Relaxed surfaces of Pd4S (P-421c)

Miller indices refer to the conventional cell with roughly a = 5.2 Å, c = 5.6 Å. A slab's termination, or an adsorbate's site, needn't be the most stable one. Unless it was free, the lattice is the bulk crystal's, which may come from another functional.

A (102) slab (24 Pd and 6 S atoms), relaxed in r2SCAN with the first 10 atoms held:
30
Lattice="5.1504 0 0 0 11.7327 0 0 0 20.6827" pbc="T T F"
Pd 3.342 6.005 9.606
S 2.575 1.773 9.725
Pd 3.772 11.493 9.812
Pd 4.384 3.249 9.931
Pd 3.953 8.737 10.137
Pd 1.378 10.147 10.546
Pd 1.809 3.902 10.752
Pd 1.197 7.391 10.871
S 0 5.378 10.958
Pd 0.767 1.146 11.077
S 2.59 6.191 7.293
Pd 3.362 10.378 7.388
Pd 3.644 4.191 7.507
Pd 4.429 7.622 7.554
Pd 3.791 1.484 7.722
Pd 1.26 2.759 8.097
Pd 1.096 0.058 8.316
Pd 1.845 8.236 8.267
S 0.089 9.709 8.417
Pd 0.769 5.478 8.523
Pd 3.344 1.673 12.159
S 2.665 9.175 12.266
Pd 3.672 7.093 12.367
Pd 4.421 10.648 12.415
Pd 3.836 4.392 12.586
Pd 1.216 5.667 12.96
Pd 1.854 11.262 13.128
Pd 1.068 2.96 13.176
Pd 0.787 8.505 13.295
S 0.015 0.96 13.389

A (102) slab (24 Pd and 6 S atoms), relaxed in r2SCAN with the first 15 atoms held:
30
Lattice="5.1504 0 0 0 11.7327 0 0 0 20.6827" pbc="T T F"
S 2.59 6.191 6.043
Pd 3.362 10.378 6.138
Pd 3.644 4.191 6.257
Pd 4.429 7.622 6.304
Pd 3.791 1.484 6.472
Pd 1.26 2.759 6.847
Pd 1.845 8.236 7.017
Pd 1.096 0.058 7.066
S 0.089 9.709 7.167
Pd 0.769 5.478 7.273
Pd 3.342 6.005 8.356
S 2.575 1.773 8.475
Pd 3.772 11.493 8.562
Pd 4.384 3.249 8.681
Pd 3.953 8.737 8.887
Pd 1.391 9.997 9.219
Pd 1.027 7.144 9.437
Pd 1.779 3.958 9.5
Pd 0.766 1.088 9.745
S 4.981 5.288 9.992
Pd 3.342 1.612 10.868
S 2.71 9.142 10.979
Pd 3.544 6.978 11.065
Pd 4.447 10.618 11.122
Pd 3.687 4.25 11.528
Pd 1.152 5.614 11.81
Pd 0.767 8.401 11.81
Pd 1.865 11.203 11.803
Pd 1.05 2.894 11.871
S 0.019 0.897 12.109

A (102) slab with S added as an adsorbate (24 Pd and 7 S atoms), relaxed in r2SCAN with the first 15 atoms held:
31
Lattice="5.1504 0 0 0 11.7327 0 0 0 20.6827" pbc="T T F"
S 2.59 6.191 6.043
Pd 3.362 10.378 6.138
Pd 3.644 4.191 6.257
Pd 4.429 7.622 6.304
Pd 3.791 1.484 6.472
Pd 1.26 2.759 6.847
Pd 1.845 8.236 7.017
Pd 1.096 0.058 7.066
S 0.089 9.709 7.167
Pd 0.769 5.478 7.273
Pd 3.342 6.005 8.356
S 2.575 1.773 8.475
Pd 3.772 11.493 8.562
Pd 4.384 3.249 8.681
Pd 3.953 8.737 8.887
Pd 1.382 10.023 9.216
Pd 1.804 3.904 9.497
Pd 1.079 7.223 9.486
Pd 0.78 1.114 9.782
S 5.026 5.303 9.836
Pd 3.367 1.604 10.871
S 2.652 9.111 10.959
Pd 3.626 7.033 11.055
Pd 4.436 10.548 11.111
Pd 3.846 4.299 11.576
Pd 1.27 5.648 11.765
Pd 1.854 11.185 11.797
Pd 0.788 8.398 11.947
Pd 1.062 2.798 12
S 5.106 0.781 12.153
S 2.281 4.262 13.23
